Relaxed surfaces of K2WMo2O10 (P212121)

Miller indices refer to the conventional cell with roughly a = 12.9 Å, b = 7.5 Å, c = 8.8 Å. A slab's termination, or an adsorbate's site, needn't be the most stable one. Unless it was free, the lattice is the bulk crystal's, which may come from another functional.

A (101) slab (16 K, 16 Mo, 80 O and 8 W atoms), relaxed in r2SCAN+rVV10:
120
Lattice="7.557 0 0 0 15.6037 0 0 0 29.6241" pbc="T T F"
K 5.55 10.581 7.857
O 5.665 13.543 7.86
O 4.135 5.5 8.081
O 7.286 5.491 8.104
O 5.645 0.639 8.339
O 0.169 8.17 8.469
O 3.702 8.201 8.481
K 1.833 0.916 8.703
K 5.656 3.384 8.928
Mo 5.642 14.708 9.107
O 0.238 11.731 9.17
O 3.477 11.736 9.162
O 1.907 3.583 9.299
Mo 0.014 6.673 9.29
W 3.848 6.676 9.306
O 1.934 6.44 9.624
O 5.711 6.834 9.841
O 3.856 14.564 9.794
O 7.426 14.589 9.827
K 1.932 9.569 10.066
O 5.71 9.719 10.247
O 3.832 1.708 10.405
O 7.439 1.744 10.441
O 5.637 12.861 10.625
Mo 0.011 12.54 10.654
W 3.709 12.566 10.664
Mo 1.933 4.452 10.773
O 3.739 5.135 10.89
O 0.13 5.158 10.936
O 1.858 13.059 10.929
O 3.922 7.771 11.301
O 7.5 7.793 11.313
O 5.633 15.536 11.306
Mo 5.708 8.48 11.418
O 1.856 0.162 11.572
Mo 3.785 0.44 11.569
W 7.478 0.412 11.573
O 0.038 11.284 11.822
O 3.689 11.269 11.826
O 1.936 3.284 12.018
O 1.943 6.206 12.339
O 3.649 14.044 12.388
O 0.078 14.054 12.423
K 5.736 3.359 12.572
O 5.72 6.399 12.626
W 0.094 6.281 12.869
Mo 3.787 6.272 12.894
O 5.69 9.247 12.955
O 4.041 1.217 13.074
O 7.238 1.183 13.112
Mo 1.866 13.902 13.108
K 5.63 11.962 13.629
O 3.759 4.773 13.73
O 0.123 4.792 13.776
O 1.868 12.379 13.861
K 1.976 9.735 13.994
O 3.54 7.441 14.128
O 0.342 7.485 14.105
O 1.89 15.085 14.347
K 1.831 2.39 14.484
K 5.609 0.157 15.14
O 5.669 3.065 15.277
O 4.12 10.665 15.519
O 7.319 10.709 15.496
K 5.754 8.415 15.63
O 5.646 5.772 15.763
O 3.902 13.358 15.848
O 7.538 13.378 15.895
K 1.852 6.188 15.995
O 3.46 1.364 16.512
Mo 5.644 4.248 16.516
O 0.262 1.329 16.55
O 1.912 8.904 16.67
Mo 0.008 11.878 16.73
W 3.873 11.869 16.755
O 1.941 11.751 16.998
K 1.958 14.791 17.052
O 3.856 4.096 17.201
O 7.428 4.106 17.236
O 5.722 11.944 17.285
O 5.715 14.866 17.606
O 3.817 6.866 17.802
O 7.467 6.881 17.798
Mo 0.006 2.107 18.055
W 3.699 2.135 18.052
O 5.634 2.385 18.052
Mo 1.929 9.67 18.206
O 1.854 2.614 18.318
O 0.143 10.379 18.323
O 3.721 10.357 18.311
O 5.637 5.091 18.695
O 3.909 12.992 18.688
O 7.517 13.015 18.734
Mo 5.711 13.699 18.851
O 1.859 5.289 18.999
Mo 3.789 5.61 18.97
W 7.488 5.584 18.961
O 0.054 0.839 19.219
O 3.66 0.803 19.183
O 1.931 8.431 19.377
K 5.711 8.581 19.558
O 0.077 3.586 19.831
O 3.648 3.562 19.797
O 1.933 11.316 19.783
O 5.713 11.71 20
W 0.07 11.474 20.318
Mo 3.792 11.477 20.334
O 5.686 14.568 20.325
Mo 1.863 3.443 20.517
O 4.016 6.419 20.454
O 7.255 6.414 20.462
K 1.877 14.766 20.696
K 5.612 1.631 20.921
O 7.481 9.949 21.144
O 3.948 9.981 21.156
O 1.866 1.908 21.285
O 0.356 12.65 21.543
O 3.508 12.66 21.52
O 1.887 4.607 21.764
K 1.772 7.569 21.767

A (101) slab with Mo2WO10 beyond the crystal's formula (30 K, 32 Mo, 160 O and 16 W atoms), relaxed in r2SCAN+rVV10:
238
Lattice="15.1139 0 0 0 15.6037 0 0 0 29.6241" pbc="T T F"
K 13.128 10.604 7.848
K 5.562 10.58 7.871
O 5.66 13.428 7.93
O 13.23 13.508 7.878
O 4.031 5.605 7.953
O 7.374 5.587 7.964
O 11.712 5.519 8.082
O 14.822 5.518 8.092
O 5.648 0.52 8.334
O 13.21 0.608 8.343
O 0.14 8.201 8.451
O 7.721 8.217 8.517
O 11.284 8.228 8.465
K 1.922 0.975 8.645
K 9.234 1.032 8.613
O 3.68 8.246 8.558
K 13.228 3.351 8.888
Mo 5.64 14.633 9.146
Mo 13.203 14.682 9.118
Mo 7.558 6.664 9.239
O 0.24 11.708 9.195
O 3.483 11.683 9.229
O 7.788 11.683 9.224
O 11.038 11.711 9.172
O 1.83 3.613 9.275
O 9.52 3.627 9.269
Mo 0.007 6.703 9.271
W 3.85 6.658 9.288
W 11.408 6.703 9.301
O 1.907 6.467 9.617
O 9.508 6.475 9.605
O 5.703 6.818 9.793
O 13.267 6.859 9.848
O 3.852 14.495 9.849
O 11.414 14.528 9.802
O 14.987 14.557 9.843
O 7.425 14.519 9.879
K 1.905 9.565 10.104
K 9.479 9.562 10.083
O 13.268 9.738 10.25
O 5.693 9.727 10.269
O 3.756 1.647 10.427
O 11.337 1.675 10.366
O 15.035 1.713 10.421
O 7.511 1.685 10.473
O 13.195 12.835 10.644
Mo 1.903 4.472 10.747
Mo 9.5 4.484 10.745
Mo 0.01 12.518 10.679
W 3.7 12.528 10.724
Mo 7.568 12.494 10.707
W 11.266 12.541 10.675
O 5.635 12.79 10.723
O 3.707 5.183 10.831
O 0.108 5.179 10.936
O 7.707 5.217 10.882
O 11.305 5.168 10.885
O 1.851 13.028 10.962
O 9.421 13.022 10.956
O 3.921 7.782 11.331
O 7.483 7.822 11.349
O 11.473 7.791 11.292
O 15.054 7.807 11.314
O 5.63 15.508 11.317
O 13.186 15.535 11.274
Mo 13.263 8.499 11.419
Mo 11.326 0.418 11.541
Mo 5.7 8.501 11.453
O 1.842 0.115 11.631
O 9.419 0.102 11.615
Mo 3.78 0.398 11.595
W 7.476 0.362 11.598
W 15.037 0.39 11.564
O 11.25 11.238 11.836
O 0.036 11.26 11.848
O 3.647 11.237 11.902
O 7.637 11.241 11.882
O 1.934 3.303 11.991
O 9.484 3.311 11.986
K 5.733 3.375 12.107
O 1.936 6.207 12.345
O 9.498 6.233 12.334
O 0.055 14.035 12.448
O 3.63 14.011 12.449
O 11.227 14.015 12.4
O 7.653 14.008 12.473
K 13.273 3.348 12.566
O 5.715 6.432 12.596
O 13.268 6.416 12.623
W 0.084 6.286 12.864
Mo 3.786 6.277 12.885
W 7.643 6.295 12.852
Mo 11.34 6.29 12.895
O 11.602 1.207 13.038
O 5.677 9.281 12.981
O 13.243 9.255 12.959
O 4.049 1.207 13.081
O 7.224 1.156 13.124
O 14.77 1.176 13.094
Mo 9.451 13.882 13.136
Mo 1.839 13.894 13.161
O 3.814 4.738 13.638
K 5.644 12.004 13.643
K 13.17 11.989 13.625
O 7.64 4.761 13.678
O 11.298 4.786 13.719
O 0.103 4.794 13.766
O 1.829 12.365 13.911
O 9.469 12.359 13.897
K 1.991 9.734 13.971
K 9.508 9.726 13.978
O 7.888 7.447 14.137
O 0.335 7.489 14.101
O 11.095 7.457 14.13
O 3.538 7.393 14.166
O 1.853 15.064 14.406
O 9.478 15.069 14.373
K 1.837 2.322 14.453
K 9.346 2.365 14.46
K 5.58 0.222 15.171
K 13.173 0.189 15.162
O 5.702 3.09 15.208
O 13.188 3.082 15.257
O 4.108 10.709 15.491
O 7.317 10.703 15.493
O 11.671 10.66 15.517
O 14.871 10.755 15.458
K 13.328 8.426 15.641
O 5.694 5.79 15.702
O 13.161 5.791 15.735
K 5.73 8.419 15.656
O 3.841 13.395 15.937
O 7.54 13.373 15.899
O 11.459 13.355 15.865
K 1.829 6.151 15.983
K 9.431 6.162 15.994
O 0.016 13.411 15.991
O 0.258 1.351 16.546
O 3.434 1.383 16.492
O 11.001 1.382 16.533
Mo 5.673 4.261 16.452
Mo 13.173 4.267 16.495
O 7.835 1.331 16.584
O 1.896 8.873 16.643
O 9.466 8.897 16.662
Mo 0.004 11.869 16.739
Mo 7.566 11.871 16.727
W 3.861 11.866 16.772
W 11.424 11.858 16.758
O 1.932 11.722 17.027
O 9.494 11.736 16.999
O 3.874 4.137 17.126
K 9.516 14.804 17.062
O 7.449 4.13 17.204
O 11.39 4.124 17.196
O 14.964 4.149 17.192
O 5.72 11.936 17.277
O 13.271 11.93 17.289
K 1.942 14.778 17.517
O 5.706 14.843 17.632
O 13.268 14.848 17.637
O 3.852 6.907 17.719
O 14.975 6.922 17.744
O 7.478 6.908 17.763
O 11.377 6.899 17.796
Mo 0 2.15 18.039
W 3.696 2.189 18.011
O 5.639 2.442 17.978
O 13.177 2.438 18.021
Mo 7.545 2.132 18.073
W 11.256 2.158 18.07
Mo 1.923 9.652 18.172
Mo 9.483 9.653 18.203
O 1.851 2.646 18.303
O 3.704 10.334 18.273
O 11.275 10.342 18.31
O 0.143 10.369 18.297
O 7.693 10.364 18.327
O 9.407 2.617 18.351
O 5.642 5.132 18.649
O 13.186 5.122 18.677
O 3.927 12.939 18.736
O 7.527 12.986 18.734
O 11.444 12.971 18.692
O 15.04 12.968 18.797
O 1.857 5.363 18.9
W 7.484 5.609 18.93
W 15.038 5.627 18.916
Mo 3.793 5.657 18.899
Mo 5.721 13.67 18.873
Mo 13.237 13.679 18.881
O 9.416 5.317 18.977
Mo 11.342 5.636 18.96
O 3.739 0.87 19.143
O 11.247 0.828 19.205
O 15.101 0.895 19.2
O 7.545 0.883 19.257
O 1.92 8.426 19.356
O 9.483 8.415 19.372
K 5.698 8.594 19.532
K 13.24 8.586 19.527
O 3.654 3.637 19.728
O 7.627 3.628 19.807
O 11.2 3.593 19.795
O 0.082 3.654 19.787
O 1.925 11.335 19.83
O 9.486 11.293 19.774
O 5.728 11.679 20.009
O 13.242 11.684 20.015
W 7.627 11.449 20.319
W 0.071 11.494 20.339
O 5.742 14.525 20.349
O 7.254 6.447 20.428
O 11.569 6.439 20.448
O 4.015 6.475 20.379
O 14.823 6.465 20.415
Mo 3.78 11.489 20.382
Mo 11.339 11.45 20.354
O 13.165 14.539 20.353
Mo 1.875 3.519 20.475
Mo 9.411 3.471 20.505
K 9.434 14.802 20.737
K 5.446 1.515 21.011
K 13.257 1.571 20.979
O 3.945 9.938 21.106
O 15.018 9.905 21.068
O 7.5 9.924 21.154
O 11.471 9.951 21.173
O 9.409 1.942 21.282
O 1.898 2.028 21.286
O 7.927 12.632 21.539
O 11.037 12.634 21.534
O 9.429 4.646 21.745
O 1.903 4.724 21.692
O 0.256 12.547 21.674
O 3.599 12.569 21.655
K 9.332 7.55 21.773
K 1.799 7.572 21.753

A (101) slab with Mo2WO10 beyond the crystal's formula (30 K, 32 Mo, 160 O and 16 W atoms, net moment 2 μB), relaxed in r2SCAN+rVV10:
238
Lattice="15.1139 0 0 0 15.6037 0 0 0 29.6241" pbc="T T F"
O 7.404 5.599 7.92
O 3.972 5.739 7.868
K 13.098 10.638 7.85
K 5.649 10.716 7.872
O 5.676 13.45 7.92
O 13.214 13.511 7.881
O 11.728 5.521 8.055
O 14.833 5.497 8.088
O 13.194 0.61 8.348
O 5.657 0.536 8.355
O 0.197 8.174 8.427
O 11.304 8.226 8.449
O 7.682 8.224 8.519
K 9.23 1.03 8.632
K 1.893 0.865 8.67
O 3.643 8.255 8.694
K 13.207 3.339 8.894
Mo 13.188 14.684 9.124
Mo 7.617 6.653 9.209
O 0.234 11.724 9.184
O 3.478 11.672 9.219
O 7.806 11.689 9.244
O 11.024 11.717 9.181
Mo 5.645 14.642 9.151
O 1.798 3.544 9.268
O 9.523 3.634 9.269
Mo 0.025 6.689 9.259
W 11.439 6.7 9.273
W 3.885 6.512 9.39
O 1.915 6.397 9.619
O 9.522 6.484 9.576
O 5.702 6.754 9.752
O 13.289 6.853 9.831
O 3.853 14.493 9.842
O 11.404 14.529 9.812
O 14.978 14.563 9.84
O 7.426 14.521 9.892
K 9.504 9.56 10.075
K 1.823 9.597 10.172
O 5.654 9.701 10.219
O 13.317 9.72 10.231
O 3.742 1.636 10.421
O 11.329 1.675 10.377
O 15.021 1.715 10.436
O 7.511 1.69 10.493
O 13.191 12.836 10.645
Mo 1.852 4.415 10.731
Mo 9.506 4.491 10.744
Mo 0.008 12.527 10.673
W 3.695 12.52 10.713
Mo 7.564 12.494 10.731
W 11.263 12.537 10.689
O 5.632 12.783 10.715
O 3.732 5.103 10.76
O 0.092 5.119 10.933
O 7.708 5.235 10.86
O 11.308 5.178 10.877
O 1.849 13.034 10.95
O 9.419 13.012 10.985
O 3.898 7.761 11.264
O 7.465 7.843 11.319
O 11.5 7.8 11.284
O 15.082 7.769 11.293
O 5.626 15.507 11.321
O 13.179 15.531 11.283
Mo 5.698 8.501 11.429
Mo 13.288 8.487 11.406
Mo 11.32 0.414 11.549
O 1.834 0.112 11.632
O 9.416 0.096 11.626
Mo 3.777 0.394 11.594
W 7.474 0.358 11.605
W 15.029 0.388 11.574
O 11.262 11.225 11.838
O 0.042 11.261 11.835
O 3.637 11.233 11.891
O 7.611 11.231 11.897
O 1.947 3.274 11.991
O 9.483 3.325 11.987
K 5.756 3.345 12.177
O 1.957 6.168 12.307
O 9.494 6.245 12.32
O 0.05 14.029 12.446
O 3.627 14.009 12.448
O 11.227 14.01 12.412
O 7.647 13.996 12.484
K 13.267 3.34 12.572
O 13.287 6.415 12.624
O 5.694 6.458 12.556
W 7.64 6.304 12.828
W 0.094 6.274 12.857
Mo 3.777 6.284 12.894
Mo 11.343 6.297 12.872
O 13.292 9.25 12.943
O 5.637 9.293 12.945
O 11.596 1.204 13.047
O 7.218 1.141 13.137
O 4.042 1.209 13.079
O 14.765 1.172 13.106
Mo 9.449 13.876 13.145
Mo 1.837 13.892 13.157
O 3.826 4.746 13.636
K 13.178 12 13.609
O 7.614 4.782 13.664
O 11.304 4.799 13.705
K 5.61 12.015 13.658
O 0.124 4.784 13.758
O 1.823 12.363 13.907
O 9.472 12.356 13.912
K 1.993 9.745 13.994
K 9.52 9.736 13.984
O 0.375 7.473 14.088
O 7.877 7.466 14.106
O 11.1 7.467 14.105
O 3.528 7.394 14.173
O 1.851 15.058 14.407
O 9.475 15.067 14.378
K 1.822 2.303 14.461
K 9.347 2.355 14.453
K 5.576 0.239 15.174
K 13.159 0.202 15.157
O 5.689 3.099 15.198
O 13.195 3.082 15.258
O 4.093 10.683 15.529
O 7.317 10.699 15.504
O 11.716 10.682 15.526
O 14.867 10.749 15.465
K 13.326 8.407 15.604
O 5.675 5.799 15.692
O 13.174 5.787 15.736
K 5.75 8.417 15.662
O 3.814 13.367 15.949
O 7.541 13.364 15.914
O 11.479 13.372 15.875
K 1.802 6.119 15.999
K 9.436 6.175 15.98
O 0.037 13.4 15.994
Mo 5.663 4.271 16.443
O 3.426 1.396 16.484
O 11 1.386 16.517
Mo 13.179 4.266 16.498
O 0.254 1.339 16.556
O 7.829 1.343 16.563
O 1.858 8.857 16.693
O 9.513 8.908 16.667
Mo 7.569 11.863 16.741
Mo 15.11 11.864 16.74
W 3.858 11.854 16.801
W 11.433 11.874 16.761
O 9.512 11.739 16.993
O 3.863 4.148 17.123
O 1.912 11.694 17.077
K 9.504 14.815 17.059
O 7.444 4.141 17.184
O 11.392 4.129 17.192
O 14.967 4.145 17.199
O 5.716 11.922 17.29
O 13.292 11.974 17.328
K 1.97 14.806 17.456
O 5.704 14.829 17.626
O 13.283 14.877 17.641
O 3.821 6.917 17.722
O 7.488 6.925 17.751
O 11.387 6.895 17.794
O 14.97 6.92 17.762
Mo 15.112 2.149 18.046
W 3.696 2.191 18.008
O 5.636 2.45 17.964
O 13.171 2.438 18.021
Mo 7.541 2.14 18.055
W 11.25 2.159 18.056
Mo 1.921 9.651 18.207
Mo 9.508 9.667 18.206
O 1.847 2.642 18.308
O 9.402 2.625 18.333
O 3.688 10.313 18.313
O 7.719 10.357 18.326
O 11.302 10.382 18.324
O 0.12 10.388 18.374
O 5.64 5.143 18.621
O 13.186 5.115 18.688
O 7.531 12.978 18.741
O 11.427 13.032 18.697
O 3.928 12.923 18.756
O 1.854 5.366 18.922
W 7.483 5.617 18.905
W 15.033 5.629 18.936
Mo 3.791 5.655 18.889
O 15.066 13.047 18.871
Mo 5.73 13.666 18.872
Mo 13.185 13.735 18.9
O 9.413 5.318 18.965
Mo 11.338 5.627 18.955
O 3.746 0.866 19.128
O 11.229 0.826 19.188
O 7.544 0.884 19.232
O 15.085 0.903 19.215
O 9.532 8.433 19.378
O 1.882 8.452 19.418
K 5.72 8.594 19.545
K 13.161 8.555 19.453
O 3.657 3.631 19.722
O 7.618 3.628 19.789
O 11.191 3.588 19.791
O 0.082 3.653 19.801
O 9.507 11.299 19.785
O 1.924 11.401 19.879
O 5.743 11.672 20.036
O 13.25 11.755 20.014
W 0.105 11.64 20.243
W 7.659 11.453 20.341
O 5.749 14.524 20.346
O 7.244 6.443 20.41
O 11.562 6.428 20.446
O 4.037 6.462 20.373
O 14.816 6.472 20.433
Mo 3.84 11.504 20.414
Mo 11.356 11.463 20.363
O 13.13 14.607 20.363
Mo 1.879 3.506 20.476
Mo 9.397 3.471 20.493
K 9.413 14.814 20.728
O 14.979 9.897 20.939
K 5.459 1.528 20.987
K 13.221 1.68 20.957
O 3.911 9.937 21.114
O 7.521 9.926 21.163
O 11.524 9.974 21.189
O 9.391 1.942 21.271
O 1.904 2.006 21.267
O 11.045 12.65 21.537
O 7.946 12.629 21.563
O 9.414 4.645 21.733
O 1.92 4.693 21.711
O 3.634 12.565 21.698
K 1.885 7.426 21.76
K 9.305 7.52 21.761
O 0.194 12.412 21.765

A (101) slab with Mo2O6 beyond the crystal's formula (32 K, 34 Mo, 166 O and 16 W atoms), relaxed in r2SCAN+rVV10:
248
Lattice="15.1139 0 0 0 15.6037 0 0 0 34.9963" pbc="T T F"
O 1.759 12.84 8.624
O 14.825 14.775 8.81
K 2.026 10.308 9.24
Mo 1.139 14.161 9.552
O 2.271 15.485 9.64
K 12.867 0.112 10.423
K 1.874 2.356 10.365
K 5.229 0.035 10.527
O 13.377 2.913 10.647
O 4.098 10.842 10.608
O 7.335 10.821 10.584
O 11.674 10.896 10.568
O 14.957 10.856 10.639
O 5.47 2.918 10.662
O 5.523 5.623 11.007
O 13.334 5.614 11.004
O 7.702 13.442 11.144
K 9.317 6.35 11.22
O 3.597 13.466 11.228
O 11.277 13.531 11.177
O 0.48 13.484 11.25
K 1.778 6.251 11.447
Mo 13.274 4.141 11.845
O 1.923 8.867 11.807
O 7.722 1.241 11.916
O 11.028 1.25 11.914
Mo 5.553 4.153 11.856
O 9.496 8.89 11.876
Mo 7.566 11.889 11.859
W 11.381 11.939 11.882
Mo 0.003 11.827 12.009
W 3.888 11.904 11.951
O 0.314 1.2 12.073
O 3.419 1.254 12.107
O 1.97 11.617 12.246
O 9.5 11.712 12.197
O 5.718 12.065 12.45
O 13.335 12.142 12.352
O 7.356 4.044 12.545
O 11.471 4.01 12.501
O 3.775 4.032 12.589
O 15.053 4.029 12.606
K 9.443 14.746 12.79
O 13.344 14.953 12.904
O 11.267 6.753 13.014
O 5.651 14.932 12.964
O 3.683 6.815 13.142
O 7.539 6.813 13.101
K 2.015 14.715 13.144
O 15.102 6.832 13.188
Mo 1.989 9.68 13.326
Mo 7.564 2.041 13.409
W 11.253 2.069 13.422
Mo 9.526 9.725 13.358
O 0.13 10.432 13.417
O 13.21 2.32 13.467
O 5.615 2.351 13.504
O 3.762 10.327 13.468
O 7.724 10.44 13.516
O 11.327 10.458 13.453
Mo 0 2.012 13.557
W 3.722 2.07 13.621
O 9.404 2.565 13.644
O 1.849 2.545 13.837
O 11.536 13.039 13.939
O 5.6 5.08 13.968
O 13.201 5.055 13.957
O 3.931 12.935 13.983
O 7.493 13.041 14
O 15.092 13.02 13.989
Mo 5.719 13.69 14.128
Mo 13.292 13.745 14.105
W 7.472 5.506 14.24
Mo 11.321 5.531 14.205
O 9.401 5.223 14.316
W 15.026 5.515 14.32
Mo 3.763 5.561 14.304
O 1.843 5.237 14.418
O 7.634 0.775 14.572
O 11.203 0.763 14.579
O 1.882 8.514 14.56
O 9.548 8.54 14.585
O 0.064 0.766 14.733
O 3.68 0.76 14.768
K 5.781 8.532 14.817
K 13.27 8.521 14.828
O 1.946 11.369 14.94
O 9.526 11.441 14.958
O 11.201 3.548 15.115
O 0.044 3.557 15.246
O 3.656 3.556 15.217
O 7.627 3.563 15.169
O 5.729 11.598 15.25
O 13.314 11.683 15.204
Mo 3.813 11.449 15.528
W 0.116 11.512 15.509
W 7.67 11.477 15.482
Mo 11.375 11.501 15.489
O 13.271 14.521 15.632
O 11.614 6.363 15.676
O 5.676 14.436 15.671
O 7.199 6.321 15.754
O 14.734 6.322 15.831
O 4.061 6.37 15.785
Mo 1.847 3.459 15.944
Mo 9.417 3.453 15.858
O 11.409 9.97 16.25
O 3.791 9.905 16.272
O 0.055 9.951 16.27
O 7.683 9.955 16.328
K 5.75 1.57 16.42
K 13.122 1.645 16.367
O 9.429 1.929 16.62
O 1.855 1.95 16.727
K 9.519 14.906 16.651
O 0.382 12.621 16.818
O 3.531 12.564 16.8
O 7.904 12.64 16.759
O 11.118 12.622 16.766
K 2.01 14.938 16.768
O 9.45 4.63 17.098
K 1.823 7.507 17.1
K 9.348 7.489 17.059
O 1.876 4.654 17.166
O 13.211 8.275 17.833
K 5.604 5.428 17.926
K 13.123 5.42 17.898
O 5.671 8.285 17.893
O 4.15 0.29 18.232
O 7.361 0.278 18.243
O 11.693 0.279 18.185
O 14.845 0.377 18.179
K 13.317 13.603 18.227
O 13.213 10.981 18.274
K 5.772 13.601 18.341
O 5.627 10.982 18.368
K 1.961 11.314 18.627
K 9.353 11.303 18.582
O 7.638 2.937 18.723
O 0.008 3.027 18.747
O 3.904 2.976 18.679
O 11.391 2.951 18.705
Mo 5.631 9.46 19.133
Mo 13.189 9.47 19.054
O 0.276 6.55 19.216
O 3.425 6.588 19.246
O 10.95 6.612 19.151
O 7.84 6.559 19.308
O 1.899 14.076 19.341
O 9.489 14.011 19.354
W 3.894 1.449 19.51
Mo 7.6 1.417 19.509
W 11.447 1.399 19.488
Mo 0.029 1.472 19.463
O 1.95 1.313 19.734
O 11.383 9.375 19.745
O 9.535 1.243 19.805
O 3.843 9.347 19.828
O 14.996 9.365 19.785
O 7.416 9.374 19.874
O 5.753 1.485 20.034
O 13.275 1.546 20.056
K 9.496 4.4 20.141
K 2 4.388 20.191
O 11.405 12.161 20.25
O 15.019 12.161 20.253
O 5.784 4.382 20.405
O 13.202 4.402 20.435
O 3.847 12.139 20.437
O 7.417 12.156 20.397
O 13.175 7.687 20.577
W 11.244 7.413 20.666
Mo 15.094 7.358 20.698
O 5.625 7.693 20.676
W 3.694 7.407 20.758
Mo 7.545 7.391 20.779
Mo 1.942 14.839 20.876
Mo 9.511 14.773 20.886
O 1.821 7.829 21.033
O 9.421 7.877 21.027
O 3.715 15.49 20.996
O 11.312 15.496 21.008
O 0.152 15.595 21.01
O 7.756 15.481 21.06
O 13.184 10.377 21.161
O 5.624 10.352 21.35
W 15.054 10.846 21.394
Mo 11.331 10.914 21.425
O 3.951 2.486 21.477
O 7.555 2.461 21.537
O 15.09 2.596 21.532
O 1.835 10.564 21.509
O 9.43 10.606 21.513
O 11.46 2.482 21.578
Mo 5.755 3.199 21.633
Mo 3.788 10.872 21.602
W 7.475 10.854 21.557
Mo 13.316 3.239 21.67
O 11.313 6.091 21.792
O 3.768 6.103 21.901
O 15.006 6.103 21.857
K 13.356 13.809 21.858
O 7.499 6.17 21.972
O 1.874 13.607 22.05
O 9.56 13.558 22.08
K 5.656 13.78 22.204
O 11.272 8.895 22.382
O 15.109 8.882 22.412
O 1.939 0.869 22.544
O 3.58 8.871 22.456
O 7.692 8.914 22.488
O 9.555 0.768 22.645
O 5.723 1.213 22.796
O 13.302 1.302 22.753
O 11.644 11.724 22.911
O 14.747 11.656 22.911
W 0.108 1.024 23.046
Mo 11.336 1.089 22.986
Mo 3.787 1.042 23.135
W 7.601 0.977 23.111
O 5.728 4.035 23.115
Mo 1.775 8.759 23.145
Mo 9.494 8.784 23.142
O 3.947 11.675 23.092
O 7.251 11.675 23.064
O 13.245 4.054 23.188
K 13.092 6.67 23.544
O 11.813 15.036 23.748
K 5.556 6.576 23.77
O 7.492 14.991 23.82
O 14.938 15.063 23.767
O 3.923 15.094 23.852
O 1.746 7.287 23.989
O 9.555 7.312 23.986
O 1.696 9.989 24.343
O 9.601 10.014 24.339
O 7.899 2.023 24.423
O 0.315 2.084 24.391
O 3.56 2.113 24.408
O 11.173 2.06 24.355
K 1.44 12.881 24.48
K 13.169 10.571 24.642
K 9.082 12.81 24.565
O 13.603 13.043 25.36
Mo 12.465 14.362 25.448
K 13.352 2.613 25.754
O 11.038 13.742 26.187
O 13.081 0.082 26.377
